Relaxed surfaces of SrPb2S3 (Immm)

Miller indices refer to the conventional cell with roughly a = 4.2 Å, b = 12.6 Å, c = 6.0 Å. A slab's termination, or an adsorbate's site, needn't be the most stable one. Unless it was free, the lattice is the bulk crystal's, which may come from another functional.

A (130) slab (10 Pb, 15 S and 5 Sr atoms), relaxed in r2SCAN+rVV10:
30
Lattice="5.9629 0 0 -2.9814 8.9639 0 0 0 27.3625" pbc="T T F"
Sr 0 2.976 7.748
S 0 0.004 7.753
Pb 2.981 0.002 7.803
S 2.981 2.965 7.775
S 0 5.932 7.784
Pb 2.981 6.036 7.826
S 2.981 0.003 10.583
Pb 2.981 2.971 10.606
Pb 0 5.96 10.62
S 2.981 6.003 10.63
Sr 0 0.015 10.676
S 0 2.986 10.697
Pb 0 3.008 13.648
S 2.981 8.957 13.639
S 2.981 3.002 13.723
S 0 5.98 13.681
Sr 2.981 5.98 13.681
Pb 0 8.952 13.715
S 2.981 0.009 16.666
Sr 2.981 2.98 16.686
Pb 0 6 16.743
S 2.981 5.956 16.733
Pb 0 0.025 16.756
S 0 2.992 16.78
Pb 2.981 5.923 19.536
S 0 0.03 19.587
Sr 2.981 0.02 19.615
Pb 0 2.993 19.559
S 2.981 2.992 19.61
S 0 6.027 19.579

A (001) slab (10 Pb, 15 S and 5 Sr atoms), relaxed in r2SCAN+rVV10:
30
Lattice="4.223 0 0 0 12.6849 0 0 0 27.3258" pbc="T T F"
Sr 0 0 7.755
S 2.111 2.09 7.757
Pb 0 4.271 7.811
S 2.111 6.342 7.796
Pb 0 8.414 7.811
S 2.111 10.595 7.757
Pb 2.111 2.08 10.594
S 0 4.24 10.606
S 0 8.445 10.606
Pb 2.111 10.605 10.594
S 0 0 10.667
Sr 2.111 6.342 10.701
Sr 0 0 13.663
S 2.111 2.125 13.663
Pb 0 4.173 13.663
S 2.111 6.342 13.663
Pb 0 8.512 13.663
S 2.111 10.56 13.663
Sr 2.111 6.342 16.625
S 0 0 16.659
Pb 2.111 2.08 16.732
S 0 4.24 16.72
S 0 8.445 16.72
Pb 2.111 10.605 16.732
Pb 0 4.271 19.515
S 2.111 6.342 19.53
Pb 0 8.414 19.515
Sr 0 0 19.571
S 2.111 2.09 19.568
S 2.111 10.595 19.568

A (150) slab (10 Pb, 15 S and 5 Sr atoms), relaxed in r2SCAN+rVV10:
30
Lattice="5.9629 0 0 -2.9814 12.3161 0 0 0 25.5505" pbc="T T F"
S 0 8.114 7.716
Pb 2.981 8.148 7.799
Sr 0 10.854 8.426
S 2.981 10.802 8.467
S 2.981 1.402 9.336
Pb 0 1.463 9.362
S 0 4.23 9.935
Pb 2.981 4.188 10.013
Sr 0 7.181 10.412
S 2.981 7.243 10.451
S 0 10.11 11.27
Pb 2.981 10.086 11.261
Pb 2.981 0.575 12.031
S 0 0.72 12.039
Sr 0 3.62 12.775
S 2.981 3.62 12.775
S 0 6.52 13.511
Pb 2.981 6.665 13.519
S 2.981 9.446 14.281
Pb 0 9.47 14.29
Sr 0 0.059 15.139
S 0 12.313 15.099
Pb 2.981 3.052 15.538
S 0 3.01 15.616
Pb 0 5.777 16.188
S 2.981 5.838 16.215
Sr 2.981 8.702 17.125
S 0 8.754 17.084
Pb 0 11.408 17.751
S 2.981 11.442 17.834

A (011) slab (12 Pb, 18 S and 6 Sr atoms), relaxed in r2SCAN+rVV10 with the first 18 atoms held:
36
Lattice="7.3194 0 0 -2.4365 8.0869 0 0 0 31.5892" pbc="T T F"
S 4.885 1.472 12.194
S 3.667 5.515 12.194
Pb 2.438 2.94 13.096
Pb 1.22 6.983 13.096
S 1.214 0.366 13.996
S -0.004 4.409 13.996
Pb 6.092 1.835 14.896
Pb 4.874 5.879 14.896
S 3.645 3.303 15.798
S 2.427 7.347 15.798
Sr 2.429 0.732 16.694
Sr 1.211 4.775 16.694
S -0.006 2.204 17.591
S -1.224 6.247 17.591
Pb 4.867 3.672 18.493
Pb 3.649 7.715 18.493
S 3.643 1.098 19.393
S 2.425 5.141 19.393
Pb -0.237 2.165 8.001
S 4.95 3.533 8.689
S 3.655 7.852 8.724
Pb 3.819 1.144 9.576
Pb 2.503 5.311 9.642
S 1.172 2.628 10.371
S 0.155 6.563 10.551
Sr -1.195 4.069 11.288
Sr -2.328 8.084 11.276
Pb 1.213 2.619 20.349
Pb -0.008 6.554 20.363
S 6.022 4.076 21.147
S -2.371 8.038 21.461
Sr 4.901 1.496 21.95
Sr 3.545 5.439 22.075
S 2.515 2.824 22.925
S 1.271 7.114 22.919
Pb 1.624 0.447 23.703
